Relaxed structures from a DFT study of one Na atom on free-standing graphene with a divacancy whose 4 rim atoms are replaced by N and O in turn

They can include metastable forms and reference structures, such as a clean host or a free molecule. Learned potentials proposed many of the starting structures, and made any amorphous part.

A slab (C66N2NaO2), relaxed in r2SCAN+rVV10:
71
Lattice="14.7285 0 0 -7.3642 12.7552 0 0 0 14" pbc="T T F"
C 6.745 0.356 6.337
C 4.297 1.79 6.339
C 6.762 1.77 6.33
C 3.072 2.507 6.34
C 5.533 2.485 6.32
C 8.005 2.472 6.34
C 3.075 3.914 6.307
C 5.532 3.899 6.305
C 7.994 3.886 6.336
C 1.854 4.625 6.315
C 4.307 4.612 6.293
C 6.761 4.6 6.315
C -0.617 6.034 6.344
C 1.838 6.036 6.301
C 4.296 6.021 6.286
C 6.75 6.01 6.316
C 0.611 6.746 6.318
C 3.065 6.734 6.287
C 5.523 6.72 6.3
C 7.978 6.722 6.342
C 3.054 8.144 6.294
C 5.507 8.131 6.314
C 0.6 8.156 6.318
C 4.287 8.841 6.308
C -0.633 8.869 6.339
C 1.83 8.856 6.308
C 4.289 10.248 6.341
C -0.644 10.284 6.343
C 1.828 10.271 6.323
C 0.599 10.986 6.332
C 3.065 10.966 6.34
C 0.616 12.4 6.338
C 9.224 0.344 6.351
C 11.723 0.275 6.431
C 4.276 0.375 6.363
C 11.748 1.731 6.432
C 1.851 1.776 6.409
C 9.242 1.76 6.362
C 0.638 2.529 6.411
C 10.49 2.451 6.389
C 12.934 2.5 6.436
C -1.82 3.901 6.391
C 0.63 3.918 6.359
C 10.459 3.874 6.373
C -0.604 4.631 6.367
C 9.223 4.591 6.351
C 11.671 4.601 6.373
C -3.068 6.024 6.361
C 9.213 6.009 6.351
C -1.852 6.747 6.353
C 10.429 6.732 6.361
C 7.965 8.124 6.366
C -4.309 8.154 6.373
C -1.861 8.165 6.354
C 6.732 8.837 6.358
C -3.098 8.882 6.374
C 9.181 8.854 6.391
C 6.724 10.226 6.411
C -5.573 10.256 6.436
C -3.128 10.304 6.39
C -4.386 11.025 6.432
C -1.881 10.996 6.363
C 5.511 10.98 6.409
C -1.862 12.412 6.351
C 3.085 12.38 6.363
C -4.362 12.481 6.431
N 1.852 0.421 6.495
O -0.57 1.852 6.502
O 7.931 10.904 6.502
N 5.509 12.335 6.495
Na -0.001 0 7.714
